Relaxed structures: amorphous SiO2/HfO2 with an oxide layer of 75% Ho and 25% B

Each slab has the added oxide between SiO2 below and HfO2 above. Learned potentials melted, quenched and relaxed it. DFT then relaxed only its middle, for up to 12 steps.

A slab (B2Hf24Ho6O108Si24), relaxed in r2SCAN:
164
Lattice="10.5 0 0 0 10.5 0 0 0 29" pbc="T T F"
O 6.974 1.133 5.247
O 4.211 0.313 5.428
O 9.504 0.503 5.437
O 8.792 3.213 5.437
O 1.548 0.157 5.471
Si 8.408 1.641 5.836
O 10.424 8.464 5.965
Si 5.689 0.572 6.098
Si 2.854 0.858 6.143
O 9.564 5.928 6.085
Si 0.152 10.073 6.131
O 3.076 2.492 6.218
Si 8.686 4.574 6.382
O 7.142 5.053 6.364
O 6.045 9.573 6.592
Si 9.586 7.378 6.862
O 4.683 4.481 6.981
O 8.088 7.968 6.961
O 5.433 1.809 7.134
Si 4.251 2.934 7.28
Si 5.97 5.375 7.428
O 8.391 1.663 7.471
O 5.741 6.997 7.507
Si 6.633 8.383 7.505
O 2.651 0.529 7.754
O 0.504 2.255 7.809
O 0.215 10.229 7.766
O 9.149 4.119 7.876
Si 9.465 2.589 8.272
Si 1.196 0.878 8.387
O 10.138 7.206 8.396
O 3.826 2.789 8.82
O 6.43 4.784 8.863
O 6.766 9.087 8.947
O 4.473 10.392 9.748
O 9.181 2.263 9.815
O 1.678 0.605 9.939
Si 10.319 6.697 9.918
Si 6.052 10.087 10.025
O 6.838 1.005 10.197
O 10.374 5.078 10.308
O 1.427 6.849 10.337
Si 3.61 3.229 10.367
O 2.266 4.097 10.543
Si 6.236 4.754 10.453
Si 3.166 0.355 10.658
Si 7.886 2.112 10.781
O 4.766 4.238 10.874
O 7.206 3.583 11.028
Si 1.355 5.322 11.007
O 6.455 6.274 10.965
O 9.262 7.278 11.01
O 3.55 1.851 11.219
O 6.193 9.176 11.353
O 3.072 9.703 11.794
Si 6.176 7.62 11.858
O 8.403 1.647 12.203
O 4.606 7.449 12.271
O 1.452 5.571 12.605
Si 8.858 6.835 12.577
O 8.533 5.321 12.944
O 7.465 7.697 12.862
Si 3.639 8.628 12.884
O 0.324 1.458 13.384
O 10.149 7.366 13.484
Si 9.216 1.456 13.588
O 2.323 7.91 13.601
Si 1.151 6.742 13.735
O 8.685 0.019 14.144
Ho 7.144 4.123 14.13
O 4.53 9.277 14.06
O 6.014 1.868 14.346
O 2.559 0.638 14.535
O 8.854 2.726 14.54
O 5.313 5.353 14.556
Si 1.369 1.671 14.656
Ho 6.525 10.196 14.766
O 1.641 3.269 14.885
O 1.246 5.943 15.143
B 5.083 1.822 15.335
B 5.481 6.542 15.273
O 6.67 7.198 15.467
Ho 3.254 4.737 15.597
Ho 10.134 4.158 15.738
O 8.095 4.954 15.833
Ho 3.028 9.457 15.779
O 4.408 2.869 15.886
O 4.296 6.954 15.906
O 0.476 1.229 15.984
Ho 9.72 9.815 15.997
O 4.927 0.613 16.07
O 1.003 8.556 16.164
O 7.612 0.209 16.553
Hf 7.757 6.451 17.182
O 10.011 5.641 17.403
O 5.902 5.373 17.527
O 9.254 8.142 17.521
O 2.639 0.42 17.579
O 2.647 5.675 17.56
Hf 0.968 7.094 17.609
O 2.551 3.003 17.749
O 9.715 2.959 17.665
Hf 4.27 1.793 17.826
O 6.25 2.55 17.847
O 2.935 8.254 17.778
O 9.792 0.323 17.946
O 6.221 7.94 17.879
Hf 8.038 1.568 18.004
Hf 0.96 1.554 18.121
Hf 4.481 6.831 18.079
O 4.67 0.106 19.009
O 7.93 5.38 19.001
Hf 6.19 4.163 19.189
Hf 9.723 4.379 19.233
Hf 2.596 4.364 19.302
Hf 6.254 9.288 19.334
Hf 9.579 9.299 19.29
Hf 2.8 9.596 19.265
O 7.756 0.155 19.366
O 0.842 8.138 19.417
O 4.397 5.383 19.528
O 0.927 5.468 19.486
O 1.104 0.177 19.591
O 4.386 2.845 19.639
O 0.884 2.902 19.718
O 8.002 2.925 19.718
O 4.445 8.14 19.785
O 7.974 8.157 19.836
O 2.683 4.025 21.387
O 6.194 4.023 21.39
O 9.691 4.025 21.39
O 2.687 9.273 21.382
O 6.195 9.273 21.384
O 9.69 9.274 21.383
O 2.685 1.496 21.581
O 6.191 1.495 21.579
O 9.688 1.497 21.584
O 2.689 6.745 21.582
O 6.187 6.743 21.578
O 9.686 6.744 21.582
Hf 0.937 2.612 21.873
Hf 4.438 2.61 21.866
Hf 7.939 2.614 21.871
Hf 0.937 7.859 21.864
Hf 4.439 7.86 21.867
Hf 7.938 7.861 21.865
Hf 2.686 0.021 22.968
Hf 6.19 0.024 22.969
Hf 9.687 0.021 22.97
Hf 2.686 5.273 22.974
Hf 6.188 5.276 22.973
Hf 9.687 5.274 22.976
O 0.939 3.978 23.349
O 4.434 3.978 23.337
O 7.942 3.979 23.348
O 0.94 9.224 23.339
O 4.439 9.228 23.337
O 7.941 9.227 23.34
O 0.936 1.167 23.399
O 4.438 1.169 23.391
O 7.937 1.171 23.398
O 0.936 6.421 23.396
O 4.439 6.421 23.399
O 7.934 6.422 23.396

A slab (B2Hf24Ho6O108Si24), relaxed in r2SCAN:
164
Lattice="10.5 0 0 0 10.5 0 0 0 29" pbc="T T F"
O 3.003 5.303 5.157
O 2.218 7.992 5.191
O 0.328 6.162 5.39
O 0.389 10.054 5.427
O 3.007 0.001 5.72
O 3.948 2.685 5.711
Si 1.937 6.441 5.695
O 8.006 0.011 5.848
O 5.602 4.932 5.937
O 9.13 8.247 5.916
Si 4.059 4.326 6.003
Si 1.809 9.397 5.952
O 8.254 5.712 6.155
Si 9.46 9.825 6.211
Si 9.542 6.713 6.268
Si 3.913 1.186 6.429
O 5.473 0.71 6.585
Si 6.841 5.403 6.934
Si 6.946 0.243 7.091
O 2.064 6.485 7.32
O 3.537 4.511 7.484
O 1.465 8.93 7.515
O 9.767 10.467 7.701
O 6.519 6.773 7.758
O 10.076 6.903 7.795
O 3.166 1.264 7.875
O 7.665 1.368 8.043
O 7.048 4.171 7.99
O 6.835 9.361 7.962
Si 1.074 7.456 8.156
Si 9.141 1.09 8.717
Si 6.793 7.977 8.817
O 10.055 2.446 8.953
Si 3.71 4.259 9.132
Si 3.125 1.242 9.47
Si 6.673 4.32 9.571
O 5.151 4.827 9.564
O 8.182 7.905 9.627
O 3.708 2.741 9.743
O 1.407 7.652 9.698
O 5.558 8.271 9.843
O 1.635 1.095 10.044
O 3.991 0.002 10.066
O 7.604 5.492 10.05
O 2.694 5.038 10.173
O 9.463 0.594 10.261
Si 0.179 1.754 10.355
O 10.009 6.151 10.641
Si 8.48 6.662 10.614
O 6.892 3.232 10.78
Si 5.051 9.505 10.782
Si 0.617 7.257 11.03
O 6.228 10.496 11.298
O 10.286 8.5 11.607
O 0.253 2.601 11.675
Si 2.769 5.427 11.763
O 1.665 6.592 12.043
O 7.954 6.982 12.086
O 4.435 8.729 12.075
O 4.239 6.04 12.186
Si 7.313 3.422 12.361
Si 6.897 0.352 12.73
O 8.71 4.194 12.718
O 8.299 10.067 12.757
O 2.497 4.299 12.908
Si 9.613 9.175 12.905
O 7.343 1.923 12.951
Si 4.523 7.434 13.037
O 6.395 4.442 13.294
O 0.329 10.132 13.403
Ho 0.349 3.639 13.459
Hf 8.004 5.948 13.712
O 5.96 7.163 13.845
O 5.901 0.069 13.947
O 9.228 8.078 14.034
O 10.036 5.609 14.229
O 3.416 7.506 14.183
Ho 4.382 4.488 14.341
Si 0.617 0.375 14.8
O 0.004 1.889 14.803
O 4.361 2.622 15.141
O 2.168 0.076 15.176
Ho 4.373 0.57 15.288
B 0.35 5.886 15.291
O 1.064 4.841 15.828
O 7.848 6.466 15.783
O 0.474 7.12 15.9
Hf 5.845 7.649 15.883
Ho 2.459 8.293 15.941
O 10.149 10.133 15.932
Hf 9.05 8.286 16.038
O 7.299 9.077 16.044
Ho 8.504 1.646 16.13
O 4.723 5.801 16.052
O 8.326 3.72 16.223
O 4.508 9.008 16.227
Hf 7.819 5.085 17.486
O 2.717 6.756 17.748
O 9.669 1.607 17.849
O 6.022 4.123 17.825
O 6.174 6.871 17.834
O 2.248 9.392 17.8
O 6.781 1.307 17.859
O 2.883 4.071 17.863
Hf 1.214 5.319 17.858
O 9.679 5.854 17.996
O 9.496 8.662 17.975
Hf 4.458 5.417 18.108
Ho 0.451 10.309 18.32
B 7.264 0.484 18.873
O 7.163 9.669 19.018
O 0.805 3.831 19.184
O 8.076 3.832 19.23
Hf 6.121 2.806 19.372
Hf 2.672 8.15 19.395
Hf 9.729 2.706 19.479
Hf 2.846 2.806 19.522
Hf 9.793 7.425 19.466
Hf 6.043 8.08 19.5
O 4.389 9.117 19.582
O 4.396 1.53 19.7
O 4.475 4.005 19.788
O 1.07 6.405 19.78
O 4.419 6.597 19.829
O 7.841 1.273 19.912
O 1.02 1.384 19.875
O 7.898 6.816 19.923
O 0.788 8.905 19.876
O 2.682 7.749 21.539
O 9.688 7.749 21.537
O 6.185 7.752 21.538
O 2.681 2.501 21.556
O 6.178 2.502 21.552
O 9.68 2.503 21.553
O 2.685 5.219 21.739
O 6.183 5.223 21.731
O 9.684 5.222 21.737
O 2.683 10.474 21.743
O 6.182 10.476 21.747
O 9.685 10.476 21.741
Hf 0.933 1.09 22.035
Hf 4.432 1.091 22.039
Hf 7.934 1.091 22.036
Hf 0.935 6.337 22.019
Hf 4.434 6.338 22.018
Hf 7.934 6.34 22.017
Hf 2.684 3.754 23.137
Hf 6.183 3.758 23.132
Hf 9.682 3.755 23.135
Hf 2.683 8.998 23.127
Hf 6.184 9 23.128
Hf 9.685 8.998 23.125
O 0.929 2.456 23.509
O 4.435 2.459 23.513
O 7.931 2.461 23.508
O 0.933 7.701 23.495
O 4.437 7.706 23.49
O 7.936 7.707 23.49
O 0.934 4.899 23.553
O 4.435 4.903 23.553
O 7.93 4.905 23.551
O 0.933 10.143 23.556
O 4.43 10.146 23.562
O 7.936 10.147 23.557

A slab (B2Hf24Ho6O108Si24), relaxed in r2SCAN:
164
Lattice="10.5 0 0 0 10.5 0 0 0 29" pbc="T T F"
O 2.867 2.865 5.336
O 5.545 3.432 5.303
O 0.218 3.483 5.298
O 0.972 0.906 5.434
O 7.656 1.917 5.371
O 0.403 8.743 5.491
O 8.999 10.304 5.491
O 10.279 6.094 5.609
O 8.203 4.44 5.707
Si 1.363 2.436 5.825
Si 7.058 3.302 5.919
O 2.228 7.192 6.021
Si 0.024 10.211 6.013
Si 9.795 4.607 6.058
Si 7.805 0.562 6.236
Si 4.264 2.882 6.182
Si 0.621 7.326 6.231
O 6.435 10.212 6.232
O 4.045 9.175 6.481
O 4.459 1.349 6.711
Si 3.308 7.849 7.03
Si 5.028 10.358 7.014
O 4.31 6.599 7.32
O 1.403 2.57 7.446
O 4.238 3.925 7.439
O 6.815 3.069 7.49
O 0.079 10.281 7.65
O 10.083 4.404 7.67
O 8.265 0.832 7.781
O 0.199 7.421 7.816
O 2.075 5.135 7.851
Si 3.682 5.298 8.073
Si 1.043 3.939 8.246
O 2.537 8.238 8.418
O 5.268 10.115 8.593
Si 9.358 0.05 8.702
Si 7.009 3.487 9.021
Si 1.16 7.651 9.118
O 6.989 5.084 9.246
O 8.584 9.206 9.169
O 4.041 5.72 9.605
O 8.408 2.993 9.665
O 5.846 2.688 9.764
O 1.045 3.534 9.794
O 9.871 0.899 9.971
O 1.44 6.429 10.171
O 0.293 8.563 10.189
Si 5.119 9.87 10.192
O 4.221 8.524 10.341
O 8.574 6.829 10.429
Si 9.106 8.364 10.452
O 3.518 3.091 10.649
Si 7.271 5.875 10.648
Si 8.842 1.895 10.724
Si 4.417 6.933 10.669
O 4.568 0.733 10.933
Si 4.897 2.333 10.998
O 5.983 6.785 10.97
O 6.487 9.555 10.984
Si 2.005 3.301 11.075
O 7.636 1.083 11.42
O 7.408 4.783 11.846
Si 1.853 6.171 11.757
O 1.562 1.971 11.905
O 3.378 6.707 11.89
O 8.974 9.041 11.875
B 7.028 10.37 11.947
O 9.515 2.547 12.045
O 1.813 4.582 12.018
O 5.557 2.938 12.371
Ho 0.414 9.037 12.78
Si 0.324 2.043 12.927
O 0.936 6.9 12.867
Si 6.357 4.268 13.038
O 6.856 10.398 13.262
O 10.332 0.613 13.51
O 5.473 5.495 13.484
Ho 8.011 1.593 13.783
O 0.364 3.11 14.062
O 7.234 3.618 14.271
O 1.893 9.64 14.402
O 4.026 8.492 14.559
O 10.036 8.6 14.731
B 2.748 8.658 14.88
Ho 5.38 6.913 15.074
Ho 0.317 6.537 15.206
O 8.83 0.99 15.654
O 1.789 4.918 15.674
Hf 0.135 10.263 15.653
O 9.477 4.774 15.766
O 2.17 7.735 15.821
O 7.461 7.007 15.861
O 1.384 1.468 16.029
Hf 0.541 3.43 15.992
O 5.504 4.952 16.165
Hf 7.452 4.747 16.358
Ho 3.429 4.728 17.132
O 4.11 2.553 17.255
O 4.443 6.933 17.289
O 10.064 6.965 17.284
O 1.297 9.74 17.291
O 7.233 3.058 17.427
O 9.205 9.782 17.45
O 9.786 2.677 17.473
Hf 8.233 7.794 17.542
Hf 2.699 1.182 17.594
Hf 8.322 1.304 17.607
O 3.877 9.924 17.57
Hf 2.752 8.107 17.79
O 1.747 3.341 17.891
O 7.35 5.925 18.201
O 2.085 6.162 18.248
O 6.622 0.757 18.509
O 6.6 8.424 18.584
Ho 5.521 2.755 18.845
Hf 5.545 6.561 18.96
Hf 0.154 9.826 19.038
Hf 0.309 2.817 19.139
Hf 0.335 6.493 19.09
Hf 5.255 9.923 19.059
O 1.409 1.031 19.157
O 4.575 4.776 19.262
O 1.44 8.304 19.365
O 9.36 1.148 19.48
O 9.962 4.677 19.522
O 9.373 8.094 19.52
O 4.163 1.131 19.558
O 4.188 8.128 19.553
O 0.167 2.919 21.188
O 5.416 2.918 21.186
O 0.168 6.419 21.189
O 5.418 6.42 21.188
O 0.168 9.918 21.187
O 5.418 9.918 21.188
O 2.889 2.917 21.382
O 8.139 2.916 21.381
O 2.889 6.415 21.383
O 8.14 6.415 21.383
O 2.89 9.914 21.383
O 8.139 9.915 21.383
Hf 4.002 1.165 21.67
Hf 9.253 1.166 21.67
Hf 4.003 4.665 21.671
Hf 9.255 4.665 21.671
Hf 4.004 8.165 21.672
Hf 9.254 8.166 21.671
Hf 1.417 2.914 22.771
Hf 6.666 2.914 22.771
Hf 1.417 6.414 22.773
Hf 6.668 6.414 22.773
Hf 1.418 9.912 22.773
Hf 6.667 9.913 22.771
O 0.121 1.168 23.144
O 5.371 1.169 23.144
O 0.121 4.668 23.145
O 5.372 4.668 23.143
O 0.121 8.169 23.147
O 5.371 8.168 23.146
O 2.563 1.164 23.193
O 7.813 1.163 23.194
O 2.563 4.664 23.197
O 7.813 4.664 23.195
O 2.562 8.162 23.196
O 7.812 8.163 23.195

A slab (B2Hf24Ho6O108Si24), relaxed in r2SCAN:
164
Lattice="10.5 0 0 0 10.5 0 0 0 29" pbc="T T F"
O 1.528 5.65 5.263
O 10.086 7.745 5.363
O 4.692 8.739 5.404
O 2.846 0.21 5.512
O 0.362 1.265 5.538
O 2.357 2.89 5.465
O 7.409 8.107 5.451
O 3.949 4.829 5.888
Si 0.961 7.053 5.945
O 2.122 8.178 5.883
O 8.904 10.155 5.932
Si 1.901 1.433 6.027
Si 2.369 4.428 6.018
Si 8.849 8.543 6.084
Si 3.306 9.261 6.111
O 8.444 2.309 6.164
O 6.804 4.389 6.177
Si 5.981 8.136 6.215
Si 9.491 1.085 6.384
Si 5.364 5.053 6.658
O 5.612 6.641 6.698
Si 8.04 3.655 6.987
O 9.398 4.539 7.239
O 1.598 4.3 7.474
O 0.579 6.617 7.462
O 6.166 9.104 7.522
O 1.927 1.31 7.659
O 8.875 8.168 7.658
O 3.611 9.394 7.71
O 9.86 1.13 7.971
Si 0.256 5.11 7.977
O 5.057 4.369 8.089
O 7.438 3.297 8.464
Si 4.966 9.235 8.601
Si 0.757 1.27 8.776
Si 5.96 3.507 9.111
O 4.745 7.748 9.255
O 5.311 2.067 9.476
O 10.465 5.151 9.547
O 1.075 2.608 9.687
O 5.335 10.108 9.877
O 0.748 0.122 9.958
Si 5.58 0.982 10.642
O 5.749 4.224 10.604
O 3.578 5.76 10.568
Si 4.112 7.297 10.616
O 2.781 8.149 10.98
Si 1.624 2.974 11.141
Si 10.335 5.398 11.098
O 7.054 1.176 11.282
O 3.208 3.338 11.332
Si 4.317 4.535 11.29
Si 0.431 0.244 11.526
O 0.418 6.875 11.509
O 8.848 5.223 11.686
O 0.799 4.228 11.766
O 5.238 7.377 11.79
O 4.51 0.94 11.862
O 9.387 0.171 11.998
Si 1.56 7.909 11.983
O 1.232 1.63 12.087
Si 8.266 1.334 12.335
O 1.067 9.465 12.339
O 9.163 2.644 12.357
O 4.701 5.076 12.858
Si 5.626 6.54 13.105
B 4.252 1.066 13.183
Si 8.3 5.07 13.225
O 7.197 6.272 13.259
O 2.018 7.472 13.468
O 4.468 2.268 13.848
O 7.646 1.218 13.886
Ho 0.109 2.872 13.935
O 7.402 3.843 13.85
O 3.827 0.051 14.007
O 9.665 5.144 14.129
O 1.857 4.039 14.156
O 5.124 7.306 14.41
Hf 3.765 4.035 14.635
Ho 1.889 9.451 14.66
Si 7.639 2.569 14.849
Ho 0.961 6.198 14.846
O 0.883 1.035 15.063
O 9.058 2.779 15.631
O 0.272 8.133 15.628
O 5.448 4.874 15.692
O 2.898 5.65 15.669
Ho 4.588 1.096 15.869
O 6.442 2.414 15.956
Hf 4.472 6.653 16.145
O 3.075 8.274 16.085
B 1.455 1.167 16.298
O 3.459 2.911 16.285
O 2.576 0.344 16.499
O 1.006 1.957 17.33
Ho 9.646 8.745 17.379
Hf 6.232 3.917 17.523
O 7.949 5.014 17.639
O 7.727 7.635 17.71
Ho 9.608 3.491 17.779
O 1.112 4.728 17.831
O 7.981 10.231 17.843
O 4.753 10.292 17.799
O 4.4 5.146 17.869
O 4.835 7.742 17.872
Hf 2.921 9.047 17.896
Hf 2.861 3.635 18.114
O 1.006 9.69 18.055
O 4.879 2.636 18.43
O 7.591 2.578 18.416
Hf 6.422 8.96 18.413
O 9.988 7.235 18.881
O 2.59 7.346 19.022
Hf 0.959 0.783 19.335
Hf 8.056 6.248 19.254
Hf 8.213 0.987 19.409
O 2.62 2.115 19.415
O 9.945 2.086 19.368
Hf 0.992 6.046 19.392
Hf 4.424 1.027 19.469
Hf 4.592 6.348 19.471
O 6.255 5.01 19.694
O 9.712 4.917 19.837
O 2.908 10.135 19.803
O 2.858 4.9 19.878
O 6.355 7.585 19.871
O 9.77 10.142 19.913
O 6.292 10.48 19.882
O 1.043 0.853 21.513
O 4.544 0.852 21.515
O 8.046 0.854 21.514
O 1.046 6.101 21.512
O 4.545 6.102 21.51
O 8.044 6.104 21.512
O 1.049 3.575 21.709
O 4.547 3.575 21.709
O 8.047 3.577 21.708
O 1.051 8.826 21.71
O 4.547 8.825 21.71
O 8.047 8.827 21.709
Hf 2.798 4.69 21.997
Hf 6.297 4.69 21.996
Hf 9.798 4.69 21.995
Hf 2.8 9.94 22
Hf 6.297 9.941 21.999
Hf 9.799 9.94 21.997
Hf 1.047 2.104 23.098
Hf 4.547 2.105 23.099
Hf 8.048 2.105 23.097
Hf 1.048 7.354 23.097
Hf 4.547 7.353 23.097
Hf 8.046 7.354 23.096
O 2.795 0.812 23.469
O 6.297 0.812 23.469
O 9.798 0.808 23.47
O 9.797 3.25 23.52
O 2.798 3.253 23.526
O 6.298 3.252 23.523
O 2.799 6.061 23.466
O 6.295 6.061 23.467
O 9.796 6.058 23.467
O 2.798 8.502 23.528
O 6.297 8.502 23.525
O 9.798 8.498 23.52

A slab (B2Hf24Ho6O108Si24), relaxed in r2SCAN:
164
Lattice="10.5 0 0 0 10.5 0 0 0 29" pbc="T T F"
O 2.196 9.582 5.177
O 3.457 1.497 5.316
O 4.907 9.695 5.335
O 2.229 6.995 5.462
O 3.56 4.339 5.559
O 10.252 8.343 5.692
Si 3.481 10.419 5.747
Si 1.383 8.343 5.896
O 7.583 8.795 5.947
Si 3.714 2.834 6.246
Si 2.72 5.62 6.226
Si 6.082 9.27 6.412
O 9.355 0.16 6.532
O 10.402 2.577 6.457
O 1.267 4.969 6.546
Si 9.071 9.065 6.603
O 5.261 2.635 6.766
O 6.335 0.138 7.227
Si 0.986 3.529 7.22
Si 9.438 1.567 7.313
O 2.467 2.821 7.343
O 5.471 8.047 7.276
O 3.37 10.364 7.387
O 7.912 2.169 7.465
O 3.667 6.087 7.472
O 1.453 8.596 7.502
Si 6.341 1.71 7.582
O 9.073 8.654 8.191
Si 4.519 7.212 8.284
Si 2.511 9.425 8.405
O 0.241 3.894 8.594
O 10.253 1.353 8.707
O 9.43 6.233 8.932
O 3.45 8.221 8.995
O 5.873 1.66 9.123
O 5.411 6.384 9.33
Si 8.908 7.7 9.442
O 1.799 10.31 9.518
Si 10.061 4.912 9.637
O 7.364 7.957 9.874
Si 0.705 0.919 9.965
O 8.96 4.019 10.476
Si 6.277 6.985 10.58
O 9.864 8.201 10.641
Si 5.699 2.041 10.661
O 1.532 2.12 10.694
O 0.636 5.494 10.673
O 6.338 3.518 10.764
O 4.149 2.1 11.048
O 10.322 0.279 11.15
O 7.294 5.877 11.209
Si 7.601 4.326 11.296
O 6.473 1.052 11.666
Si 2.76 2.615 11.651
O 2.666 4.235 11.683
O 5.262 7.415 11.693
Si 9.783 9.367 11.745
Si 1.285 5.066 12.072
O 8.269 9.678 12.142
Si 7.144 0.118 12.806
O 7.709 4.014 12.932
O 0.274 4.266 13.029
O 1.871 6.241 13.013
O 0.172 8.851 12.965
Ho 4.053 6.354 13.066
O 2.707 2.163 13.2
O 5.386 4.667 13.392
O 6.007 9.61 13.398
B 6.668 4.608 13.731
O 7.822 0.981 14.022
Ho 9.411 2.994 14.242
O 7.788 7.674 14.23
Si 6.379 8.436 14.489
Si 0.292 8.576 14.559
Si 2.2 2.018 14.748
O 5.237 7.293 14.675
O 1.659 0.483 14.761
O 7.097 5.189 14.917
Ho 1.243 5.247 15.036
O 10.441 7.047 15.011
O 1.891 8.619 14.965
O 1.016 3.024 15.121
B 2.422 9.891 15.165
O 3.419 5.356 15.268
O 9.789 9.52 15.344
O 9.609 4.662 15.627
Hf 8.592 6.402 15.568
O 6.608 9.373 15.823
O 3.595 9.968 15.779
O 3.309 2.323 15.886
O 9.356 1.884 16.03
Hf 5.191 5.398 16.011
Hf 8.37 0.192 16.07
Ho 5.114 1.032 16.151
O 5.795 3.366 16.173
O 7.033 1.306 17.236
O 7.797 6.799 17.282
O 1.42 4.753 17.506
O 4.982 7.06 17.458
Ho 10.138 3.2 17.596
Ho 3.129 8.666 17.723
O 1.296 9.684 17.687
O 8.233 9.558 17.803
O 5.015 9.797 17.846
Hf 2.961 3.353 17.898
O 4.712 4.614 17.88
O 8.152 4.156 17.976
Hf 6.573 8.379 18.017
O 4.478 1.966 18.215
Hf 6.416 3.121 18.152
O 1.618 2.091 18.426
O 9.715 1.468 18.772
O 10.015 6.756 19.037
Hf 0.998 0.272 19.217
O 2.888 6.914 19.193
Hf 8.316 5.698 19.299
Hf 8.24 0.351 19.389
Hf 1.156 5.742 19.378
Hf 4.759 5.932 19.4
Hf 4.946 0.46 19.477
O 6.563 6.95 19.532
O 6.622 1.684 19.688
O 3.043 9.982 19.705
O 2.978 4.305 19.765
O 10.071 4.349 19.806
O 6.359 4.429 19.834
O 6.494 9.562 19.828
O 9.92 9.693 19.927
O 1.235 0.304 21.472
O 4.732 0.303 21.472
O 8.234 0.303 21.474
O 1.236 5.556 21.49
O 4.735 5.554 21.491
O 8.237 5.556 21.49
O 1.237 3.033 21.681
O 4.74 3.03 21.68
O 8.239 3.032 21.682
O 1.236 8.277 21.673
O 4.737 8.278 21.675
O 8.236 8.277 21.674
Hf 2.988 4.146 21.977
Hf 6.488 4.146 21.977
Hf 9.987 4.148 21.976
Hf 2.986 9.395 21.957
Hf 6.487 9.394 21.956
Hf 9.987 9.393 21.957
Hf 1.237 1.558 23.06
Hf 4.738 1.556 23.06
Hf 8.238 1.558 23.061
Hf 1.236 6.814 23.07
Hf 4.736 6.815 23.07
Hf 8.236 6.814 23.071
O 2.988 0.269 23.425
O 6.485 0.269 23.424
O 9.989 0.267 23.425
O 2.984 5.522 23.445
O 6.486 5.522 23.445
O 9.985 5.522 23.446
O 2.988 2.708 23.496
O 6.489 2.707 23.499
O 9.988 2.706 23.498
O 2.985 7.964 23.49
O 6.486 7.964 23.492
O 9.986 7.963 23.492

A slab (B2Hf24Ho6O108Si24), relaxed in r2SCAN:
164
Lattice="10.5 0 0 0 10.5 0 0 0 29" pbc="T T F"
O 2.8 1.732 5.176
O 3.78 4.45 5.269
O 2.109 9.531 5.408
O 5.702 6.305 5.524
O 2.849 6.98 5.601
Si 4.111 5.93 5.919
Si 3.501 2.99 5.958
O 8.087 7.658 5.994
Si 2.239 0.499 6.106
Si 1.842 8.138 6.25
O 0.204 7.961 6.306
O 4.866 2.257 6.448
O 8.111 5.045 6.396
Si 7.133 6.383 6.396
O 0.777 1.049 6.533
O 9.102 10.183 6.511
O 8.94 2.442 6.821
Si 9.228 8.556 6.763
Si 9.775 1.052 7.12
O 2.535 3.349 7.223
O 3.264 0.193 7.387
Si 8.142 3.76 7.422
O 4.159 5.885 7.543
O 6.579 3.515 7.699
O 2.259 8.384 7.819
Si 5.511 2.351 7.922
O 6.653 6.576 7.938
O 4.837 8.443 7.952
Si 3.508 9.333 8.281
Si 5.133 6.892 8.387
O 8.918 8.432 8.354
O 6.283 1.079 8.568
O 9.939 0.973 8.74
Si 2.794 3.078 8.792
O 8.663 4.085 8.932
O 4.367 2.756 8.991
O 1.816 1.882 9.226
O 2.397 4.338 9.719
O 3.534 9.869 9.788
Si 0.397 1.539 9.911
Si 8.344 8.497 9.885
O 4.783 6.693 9.96
Si 6.994 0.837 10.051
O 6.822 8.058 10.226
O 8.116 10.14 10.153
Si 8.678 3.488 10.415
O 7.586 2.276 10.565
O 10.131 2.795 10.582
O 9.231 7.431 10.776
O 5.73 0.51 11.012
O 0.467 5.349 11.149
Si 5.582 7.535 11.11
O 0.837 0.638 11.193
Si 1.826 4.486 11.227
Si 4.328 10.219 11.155
O 8.492 4.779 11.371
Si 9.56 6.034 11.653
O 4.707 8.755 11.755
O 1.927 2.985 11.934
O 3.397 0.726 12.034
O 2.831 5.48 12.053
Si 1.881 1.361 12.231
O 6.054 6.619 12.345
O 9.635 6.329 13.207
B 3.297 5.419 13.317
O 1.454 1.036 13.737
O 3.923 6.581 13.843
Si 5.6 6.453 13.896
O 3.272 4.323 14.085
Ho 5.002 2.806 14.233
O 6.071 4.965 14.36
O 6.75 1.788 14.73
O 6.052 7.668 14.832
Si 2.305 0.756 15.144
O 3.137 9.894 15.104
Ho 9.954 6.702 15.245
O 0.785 8.412 15.204
O 3.353 1.965 15.337
B 7.219 0.789 15.499
O 8.504 8.45 15.452
O 6.473 10.106 15.55
Ho 2.811 7.892 15.583
Si 6.948 8.581 15.866
Ho 10.038 9.838 16.205
O 1.154 0.878 16.299
O 8.368 0.89 16.265
O 5.018 3.375 16.302
Ho 2.969 4.357 16.308
O 1.464 6.059 16.258
O 8.183 5.873 16.382
Hf 6.464 4.798 16.463
O 4.679 5.973 16.497
O 6.701 8.141 17.434
Ho 4.67 1.663 17.789
O 7.116 3.271 17.774
O 10.034 7.993 17.836
O 2.695 2.889 17.922
O 2.978 7.956 17.85
O 10.07 2.701 18.131
O 10.003 0.158 18.238
O 2.993 0.278 18.183
O 6.522 0.531 18.237
O 2.964 5.422 18.324
O 10.041 5.496 18.276
O 6.46 5.675 18.35
Hf 8.348 6.71 18.342
Hf 1.246 1.472 18.431
Hf 8.319 1.588 18.358
Hf 1.231 6.671 18.394
Hf 4.62 6.673 18.438
O 4.841 3.03 19.491
O 4.88 8.288 19.588
Hf 3.066 9.43 19.619
Hf 6.487 9.605 19.645
Hf 10.039 4.04 19.707
Hf 6.595 4.087 19.71
O 8.182 8.253 19.685
Hf 9.998 9.287 19.708
Hf 3.006 3.992 19.751
O 1.271 8.198 19.773
O 1.282 2.89 20.004
O 8.255 2.913 19.991
O 1.258 0.204 20.116
O 8.292 0.256 20.113
O 1.261 5.457 20.135
O 8.277 5.491 20.091
O 4.744 0.199 20.181
O 4.715 5.501 20.16
O 3.015 4.326 21.794
O 6.515 4.325 21.796
O 10.014 4.327 21.797
O 3.015 9.574 21.795
O 6.514 9.575 21.795
O 10.014 9.576 21.794
O 3.015 1.602 21.99
O 6.515 1.603 21.992
O 10.015 1.603 21.991
O 3.015 6.852 21.992
O 6.516 6.852 21.992
O 10.016 6.854 21.988
Hf 1.264 0.49 22.276
Hf 4.765 0.489 22.279
Hf 8.264 0.491 22.279
Hf 1.264 5.74 22.279
Hf 4.765 5.74 22.279
Hf 8.266 5.739 22.279
Hf 3.015 3.075 23.378
Hf 6.515 3.077 23.38
Hf 10.015 3.076 23.38
Hf 3.015 8.326 23.379
Hf 6.517 8.325 23.379
Hf 10.015 8.325 23.377
O 1.263 9.62 23.75
O 1.264 1.929 23.802
O 4.765 1.929 23.803
O 8.265 1.931 23.804
O 1.268 4.37 23.752
O 4.761 4.37 23.752
O 8.262 4.372 23.754
O 1.264 7.179 23.804
O 4.766 7.179 23.804
O 8.268 7.179 23.804
O 4.764 9.62 23.752
O 8.264 9.62 23.752
